Relaxed crystal structures

Mg2CdSe3 (Cmc21), relaxed in r2SCANh:
{"group": "Cmc2_1", "cell": {"a": 12.759, "b": 7.364, "c": 6.902}, "sites": [["Mg", "8b", 0.168, 0.3346, 0], ["Cd", "4a", 0, 0.8308, 0.0002], ["Se", "8b", 0.1707, 0.3372, 0.3731], ["Se", "4a", 0, 0.8254, 0.3856]]}

LiMg2GaSe4 (Pmn21), relaxed in r2SCAN+rVV10:
{"group": "Pmn2_1", "cell": {"a": 8.344, "b": 7.069, "c": 6.686}, "sites": [["Mg", "4b", 0.2529, 0.3271, 0], ["Li", "2a", 0, 0.8405, -0.004], ["Ga", "2a", 0, 0.1732, 0.5009], ["Se", "4b", 0.2405, 0.3262, 0.3848], ["Se", "2a", 0, 0.8535, 0.3765], ["Se", "2a", 0, 0.1737, 0.8608]]}
